Relaxed structures: LuCu2O4

In LuCu2O4, every Cu atom was replaced by Ag or Au. Each began in the structure of LuCu2O4, and the atoms and the lattice relaxed within its symmetry.

LuAu2O4 (I41/a), unstable to distortion according to a learned potential, relaxed in PBEsol (VASP):
{"group": "I4_1/a", "origin": 2, "cell": {"a": 5.904, "c": 9.911}, "sites": [["Au", "8d", 0, 0, 0.5], ["Lu", "4a", 0, 0.25, 0.125], ["O", "16f", 0.1636, 0.0719, 0.3181]]}

LuAg2O4 (I41/a), held on the lattice of LuCu2O4, relaxed in r2SCAN (VASP):
{"group": "I4_1/a", "origin": 2, "cell": {"a": 5.576, "c": 9.509}, "sites": [["Ag", "8d", 0, 0, 0.5], ["Lu", "4a", 0, 0.25, 0.125], ["O", "16f", 0.1537, 0.0769, 0.316]]}

LuAg2O4 (I41/a), held on the lattice of LuCu2O4, relaxed in PBEsol (VASP):
{"group": "I4_1/a", "origin": 2, "cell": {"a": 5.557, "c": 9.476}, "sites": [["Ag", "8d", 0, 0, 0.5], ["Lu", "4a", 0, 0.25, 0.125], ["O", "16f", 0.1539, 0.0774, 0.3159]]}
